Relaxed structures: Hf2Ru6C

In Hf2Ru6C, one C atom in 4 was replaced by B or N. All runs used one cell of 36 atoms, in which the atoms and the lattice relaxed.

Hf2Ru6C (Fm-3m), relaxed in r2SCAN+SOC:
{"group": "Fm-3m", "cell": {"a": 7.964}, "sites": [["C", "4a", 0, 0, 0], ["Hf", "8c", 0.25, 0.25, 0.25], ["Ru", "24e", 0, 0, 0.2569]]}

Hf2Ru6C (Fm-3m), relaxed in HSE06:
{"group": "Fm-3m", "cell": {"a": 7.93}, "sites": [["C", "4a", 0, 0, 0], ["Hf", "8c", 0.25, 0.25, 0.25], ["Ru", "24e", 0, 0, 0.2566]]}

B substituting for C in Hf2Ru6C (Fm-3m), 1 in 4, relaxed in r2SCAN:
{"group": "Pm-3m", "cell": {"a": 7.974}, "sites": [["B", "1a", 0, 0, 0], ["C", "3c", 0, 0.5, 0.5], ["Hf", "8g", 0.2492, 0.2492, 0.2492], ["Ru", "6e", 0, 0, 0.262], ["Ru", "6f", 0.257, 0.5, 0.5], ["Ru", "12h", 0, 0.2437, 0.5]]}

B substituting for C in Hf2Ru6C (Fm-3m), 1 in 4, relaxed in PBEsol:
{"group": "Pm-3m", "cell": {"a": 7.932}, "sites": [["B", "1a", 0, 0, 0], ["C", "3c", 0, 0.5, 0.5], ["Hf", "8g", 0.2492, 0.2492, 0.2492], ["Ru", "6e", 0, 0, 0.2622], ["Ru", "6f", 0.257, 0.5, 0.5], ["Ru", "12h", 0, 0.2437, 0.5]]}

B substituting for C in Hf2Ru6C (Fm-3m), 1 in 4, relaxed in r2SCAN+SOC:
{"group": "Pm-3m", "cell": {"a": 7.972}, "sites": [["B", "1a", 0, 0, 0], ["C", "3c", 0, 0.5, 0.5], ["Hf", "8g", 0.2491, 0.2491, 0.2491], ["Ru", "6e", 0, 0, 0.2622], ["Ru", "6f", 0.2571, 0.5, 0.5], ["Ru", "12h", 0, 0.2436, 0.5]]}

B substituting for C in Hf2Ru6C (Fm-3m), 1 in 4, relaxed in HSE06:
{"group": "Pm-3m", "cell": {"a": 7.939}, "sites": [["B", "1a", 0, 0, 0], ["C", "3c", 0, 0.5, 0.5], ["Hf", "8g", 0.2493, 0.2493, 0.2493], ["Ru", "6e", 0, 0, 0.2621], ["Ru", "6f", 0.2567, 0.5, 0.5], ["Ru", "12h", 0, 0.244, 0.5]]}

N substituting for C in Hf2Ru6C (Fm-3m), 1 in 4, relaxed in r2SCAN:
{"group": "Pm-3m", "cell": {"a": 7.963}, "sites": [["C", "3c", 0, 0.5, 0.5], ["Hf", "8g", 0.2512, 0.2512, 0.2512], ["N", "1a", 0, 0, 0], ["Ru", "6e", 0, 0, 0.2557], ["Ru", "6f", 0.2563, 0.5, 0.5], ["Ru", "12h", 0, 0.2428, 0.5]]}

N substituting for C in Hf2Ru6C (Fm-3m), 1 in 4, relaxed in PBEsol:
{"group": "Pm-3m", "cell": {"a": 7.921}, "sites": [["C", "3c", 0, 0.5, 0.5], ["Hf", "8g", 0.2511, 0.2511, 0.2511], ["N", "1a", 0, 0, 0], ["Ru", "6e", 0, 0, 0.2556], ["Ru", "6f", 0.2564, 0.5, 0.5], ["Ru", "12h", 0, 0.2428, 0.5]]}

N substituting for C in Hf2Ru6C (Fm-3m), 1 in 4, relaxed in r2SCAN+SOC:
{"group": "Pm-3m", "cell": {"a": 7.961}, "sites": [["C", "3c", 0, 0.5, 0.5], ["Hf", "8g", 0.2512, 0.2512, 0.2512], ["N", "1a", 0, 0, 0], ["Ru", "6e", 0, 0, 0.2558], ["Ru", "6f", 0.2564, 0.5, 0.5], ["Ru", "12h", 0, 0.2427, 0.5]]}

N substituting for C in Hf2Ru6C (Fm-3m), 1 in 4, relaxed in HSE06:
{"group": "Pm-3m", "cell": {"a": 7.927}, "sites": [["C", "3c", 0, 0.5, 0.5], ["Hf", "8g", 0.2512, 0.2512, 0.2512], ["N", "1a", 0, 0, 0], ["Ru", "6e", 0, 0, 0.2554], ["Ru", "6f", 0.2562, 0.5, 0.5], ["Ru", "12h", 0, 0.243, 0.5]]}
